Relaxed structures: Sc3Zn4Si2

Films of Sc3Zn4Si2 with (10-10) faces were cut to different thicknesses. Each has the bulk's composition, and bare surfaces. Indices refer to the conventional cell of the ordered crystal (P-62m). The in-plane lattice was held at the bulk's, and all atoms relaxed.

Sc3Zn4Si2 (P-62m), relaxed in r2SCAN+D3(BJ)-ATM:
{"group": "P-62m", "cell": {"a": 6.431, "c": 4.069}, "sites": [["Sc", "3f", 0, 0.5677, 0], ["Si", "2d", "1/3", "2/3", 0.5], ["Zn", "1a", 0, 0, 0], ["Zn", "3g", 0, 0.2427, 0.5]]}

The (10-10) surface of Sc3Zn4Si2 (P-62m), 5.6 Å film, relaxed in r2SCAN:
9
Lattice="6.4611 0 0 0 4.0862 0 0 0 17.7962" pbc="T T F"
Sc 1.759 0 6.617
Si 0.055 2.043 6.939
Zn 4.078 2.043 7.528
Zn 3.213 0 8.898
Sc 5.986 0 8.898
Zn 1.631 2.043 8.898
Zn 4.078 2.043 10.268
Si 0.055 2.043 10.857
Sc 1.759 0 11.179

The (10-10) surface of Sc3Zn4Si2 (P-62m), 5.6 Å film, relaxed in PBEsol:
9
Lattice="6.4158 0 0 0 4.0494 0 0 0 17.7962" pbc="T T F"
Sc 1.757 0 6.631
Si 0.056 2.025 6.953
Zn 4.043 2.025 7.53
Zn 3.187 0 8.898
Sc 5.939 0 8.898
Zn 1.618 2.025 8.898
Zn 4.043 2.025 10.266
Si 0.056 2.025 10.844
Sc 1.757 0 11.165

The (10-10) surface of Sc3Zn4Si2 (P-62m), 5.6 Å film, relaxed in r2SCAN+D3(BJ)-ATM:
9
Lattice="6.4316 0 0 0 4.069 0 0 0 17.7962" pbc="T T F"
Sc 1.759 0 6.616
Si 0.052 2.034 6.94
Zn 4.056 2.034 7.528
Zn 3.196 0 8.898
Sc 5.958 0 8.898
Zn 1.623 2.034 8.898
Zn 4.056 2.034 10.268
Si 0.052 2.034 10.856
Sc 1.759 0 11.18

The (10-10) surface of Sc3Zn4Si2 (P-62m), 11.1 Å film, relaxed in r2SCAN:
18
Lattice="6.4611 0 0 0 4.0862 0 0 0 23.3555" pbc="T T F"
Sc 1.82 0 6.587
Si 0.075 2.043 6.913
Zn 4.025 2.043 7.457
Sc 5.992 0 8.758
Zn 3.237 0 8.899
Zn 1.656 2.043 8.865
Zn 4.001 2.043 10.252
Si 6.443 2.043 10.736
Sc 1.826 0 11.282
Sc 5.057 0 12.073
Si 3.213 2.043 12.619
Zn 0.77 2.043 13.104
Zn 0.006 0 14.456
Zn 4.887 2.043 14.49
Sc 2.762 0 14.597
Zn 0.794 2.043 15.898
Si 3.306 2.043 16.442
Sc 5.05 0 16.769

The (10-10) surface of Sc3Zn4Si2 (P-62m), 11.1 Å film, relaxed in PBEsol:
18
Lattice="6.4158 0 0 0 4.0494 0 0 0 23.3555" pbc="T T F"
Sc 1.813 0 6.625
Si 0.077 2.025 6.946
Zn 4.001 2.025 7.488
Sc 5.948 0 8.787
Zn 3.212 0 8.923
Zn 1.644 2.025 8.888
Zn 3.968 2.025 10.263
Si 6.396 2.025 10.739
Sc 1.811 0 11.286
Sc 5.019 0 12.069
Si 3.188 2.025 12.617
Zn 0.76 2.025 13.092
Zn 0.004 0 14.432
Zn 4.852 2.025 14.468
Sc 2.74 0 14.568
Zn 0.794 2.025 15.867
Si 3.285 2.025 16.41
Sc 5.021 0 16.731

The (10-10) surface of Sc3Zn4Si2 (P-62m), 11.1 Å film, relaxed in r2SCAN+D3(BJ)-ATM:
18
Lattice="6.4316 0 0 0 4.069 0 0 0 23.3555" pbc="T T F"
Sc 1.819 0 6.599
Si 0.073 2.034 6.926
Zn 4.007 2.034 7.473
Sc 5.965 0 8.771
Zn 3.22 0 8.914
Zn 1.648 2.034 8.877
Zn 3.981 2.034 10.258
Si 6.413 2.034 10.739
Sc 1.816 0 11.286
Sc 5.032 0 12.069
Si 3.197 2.034 12.617
Zn 0.765 2.034 13.098
Zn 0.004 0 14.442
Zn 4.864 2.034 14.478
Sc 2.749 0 14.585
Zn 0.791 2.034 15.883
Si 3.289 2.034 16.43
Sc 5.035 0 16.756

The (10-10) surface of Sc3Zn4Si2 (P-62m), 16.7 Å film, relaxed in r2SCAN:
27
Lattice="6.4611 0 0 0 4.0862 0 0 0 28.9147" pbc="T T F"
Sc 1.831 0 6.568
Si 0.081 2.043 6.898
Zn 4.025 2.043 7.429
Sc 5.993 0 8.733
Zn 1.659 2.043 8.848
Zn 3.242 0 8.878
Zn 4.001 2.043 10.214
Si 6.444 2.043 10.712
Sc 1.828 0 11.25
Sc 5.056 0 12.02
Si 3.227 2.043 12.59
Zn 0.774 2.043 13.083
Sc 2.793 0 14.457
Zn 6.451 0 14.457
Zn 4.888 2.043 14.457
Zn 0.774 2.043 15.832
Si 3.227 2.043 16.324
Sc 5.056 0 16.895
Sc 1.828 0 17.665
Si 6.444 2.043 18.203
Zn 4.001 2.043 18.701
Zn 3.242 0 20.037
Zn 1.659 2.043 20.067
Sc 5.993 0 20.182
Zn 4.025 2.043 21.486
Si 0.081 2.043 22.017
Sc 1.831 0 22.347

The (10-10) surface of Sc3Zn4Si2 (P-62m), 16.7 Å film, relaxed in PBEsol:
27
Lattice="6.4158 0 0 0 4.0494 0 0 0 28.9147" pbc="T T F"
Sc 1.82 0 6.624
Si 0.081 2.025 6.952
Zn 4.001 2.025 7.479
Sc 5.95 0 8.784
Zn 3.217 0 8.919
Zn 1.647 2.025 8.891
Zn 3.972 2.025 10.246
Si 6.399 2.025 10.736
Sc 1.815 0 11.274
Sc 5.022 0 12.041
Si 3.203 2.025 12.603
Zn 0.767 2.025 13.093
Sc 2.769 0 14.457
Zn 6.406 0 14.457
Zn 4.855 2.025 14.457
Zn 0.767 2.025 15.821
Si 3.203 2.025 16.311
Sc 5.022 0 16.873
Sc 1.815 0 17.641
Si 6.399 2.025 18.179
Zn 3.972 2.025 18.669
Zn 3.217 0 19.995
Zn 1.647 2.025 20.024
Sc 5.95 0 20.13
Zn 4.001 2.025 21.436
Si 0.081 2.025 21.963
Sc 1.82 0 22.29

The (10-10) surface of Sc3Zn4Si2 (P-62m), 16.7 Å film, relaxed in r2SCAN+D3(BJ)-ATM:
27
Lattice="6.4316 0 0 0 4.069 0 0 0 28.9147" pbc="T T F"
Sc 1.83 0 6.592
Si 0.079 2.034 6.923
Zn 4.008 2.034 7.457
Sc 5.966 0 8.758
Zn 3.226 0 8.904
Zn 1.651 2.034 8.873
Zn 3.982 2.034 10.232
Si 6.414 2.034 10.727
Sc 1.819 0 11.266
Sc 5.032 0 12.031
Si 3.211 2.034 12.599
Zn 0.77 2.034 13.09
Sc 2.779 0 14.457
Zn 6.421 0 14.457
Zn 4.866 2.034 14.457
Zn 0.77 2.034 15.825
Si 3.211 2.034 16.316
Sc 5.032 0 16.884
Sc 1.819 0 17.649
Si 6.414 2.034 18.188
Zn 3.982 2.034 18.682
Zn 3.226 0 20.01
Zn 1.651 2.034 20.042
Sc 5.966 0 20.156
Zn 4.008 2.034 21.458
Si 0.079 2.034 21.991
Sc 1.83 0 22.322

The (10-10) surface of Sc3Zn4Si2 (P-62m), 22.2 Å film, relaxed in r2SCAN:
36
Lattice="6.4611 0 0 0 4.0862 0 0 0 34.474" pbc="T T F"
Sc 1.834 0 6.555
Si 0.083 2.043 6.882
Zn 4.029 2.043 7.414
Sc 5.996 0 8.716
Zn 1.663 2.043 8.832
Zn 3.247 0 8.861
Zn 4.004 2.043 10.196
Si 6.447 2.043 10.696
Sc 1.834 0 11.228
Sc 5.056 0 12.001
Si 3.23 2.043 12.573
Zn 0.779 2.043 13.06
Sc 2.793 0 14.436
Zn 6.452 0 14.437
Zn 4.887 2.043 14.444
Zn 0.773 2.043 15.794
Si 3.22 2.043 16.303
Sc 5.052 0 16.865
Sc 1.821 0 17.609
Si 6.45 2.043 18.171
Zn 4.003 2.043 18.68
Zn 3.221 0 20.037
Sc 6.023 0 20.038
Zn 1.657 2.043 20.03
Zn 4.01 2.043 21.414
Si 0 2.043 21.901
Sc 1.826 0 22.473
Sc 5.065 0 23.246
Si 3.217 2.043 23.778
Zn 0.774 2.043 24.278
Zn 0.017 0 25.613
Zn 4.894 2.043 25.642
Sc 2.766 0 25.757
Zn 0.799 2.043 27.06
Si 3.313 2.043 27.592
Sc 5.064 0 27.919

The (10-10) surface of Sc3Zn4Si2 (P-62m), 22.2 Å film, relaxed in PBEsol:
36
Lattice="6.4158 0 0 0 4.0494 0 0 0 34.474" pbc="T T F"
Sc 1.822 0 6.631
Si 0.082 2.025 6.956
Zn 4.005 2.025 7.483
Sc 5.953 0 8.788
Zn 3.221 0 8.921
Zn 1.651 2.025 8.895
Zn 3.976 2.025 10.248
Si 6.402 2.025 10.74
Sc 1.821 0 11.272
Sc 5.024 0 12.043
Si 3.207 2.025 12.605
Zn 0.772 2.025 13.092
Sc 2.769 0 14.456
Zn 6.406 0 14.457
Zn 4.854 2.025 14.463
Zn 0.767 2.025 15.805
Si 3.198 2.025 16.31
Sc 5.019 0 16.865
Sc 1.811 0 17.609
Si 6.406 2.025 18.164
Zn 3.975 2.025 18.669
Zn 3.198 0 20.017
Sc 5.977 0 20.018
Zn 1.646 2.025 20.011
Zn 3.98 2.025 21.382
Si 6.415 2.025 21.869
Sc 1.816 0 22.431
Sc 5.029 0 23.202
Si 3.194 2.025 23.734
Zn 0.769 2.025 24.226
Zn 0.013 0 25.553
Zn 4.859 2.025 25.579
Sc 2.745 0 25.686
Zn 0.797 2.025 26.991
Si 3.29 2.025 27.518
Sc 5.03 0 27.843

The (10-10) surface of Sc3Zn4Si2 (P-62m), 22.2 Å film, relaxed in r2SCAN+D3(BJ)-ATM:
36
Lattice="6.4316 0 0 0 4.069 0 0 0 34.474" pbc="T T F"
Sc 1.832 0 6.592
Si 0.081 2.034 6.921
Zn 4.012 2.034 7.455
Sc 5.969 0 8.755
Zn 3.231 0 8.9
Zn 1.655 2.034 8.87
Zn 3.986 2.034 10.227
Si 6.418 2.034 10.725
Sc 1.825 0 11.257
Sc 5.033 0 12.025
Si 3.215 2.034 12.594
Zn 0.775 2.034 13.081
Sc 2.778 0 14.449
Zn 6.421 0 14.449
Zn 4.865 2.034 14.456
Zn 0.768 2.034 15.801
Si 3.205 2.034 16.308
Sc 5.029 0 16.866
Sc 1.813 0 17.608
Si 6.42 2.034 18.166
Zn 3.984 2.034 18.673
Zn 3.205 0 20.025
Sc 5.994 0 20.025
Zn 1.649 2.034 20.018
Zn 3.991 2.034 21.393
Si -0.001 2.034 21.88
Sc 1.817 0 22.449
Sc 5.041 0 23.217
Si 3.202 2.034 23.749
Zn 0.77 2.034 24.247
Zn 0.015 0 25.574
Zn 4.871 2.034 25.604
Sc 2.754 0 25.719
Zn 0.796 2.034 27.019
Si 3.297 2.034 27.553
Sc 5.048 0 27.882
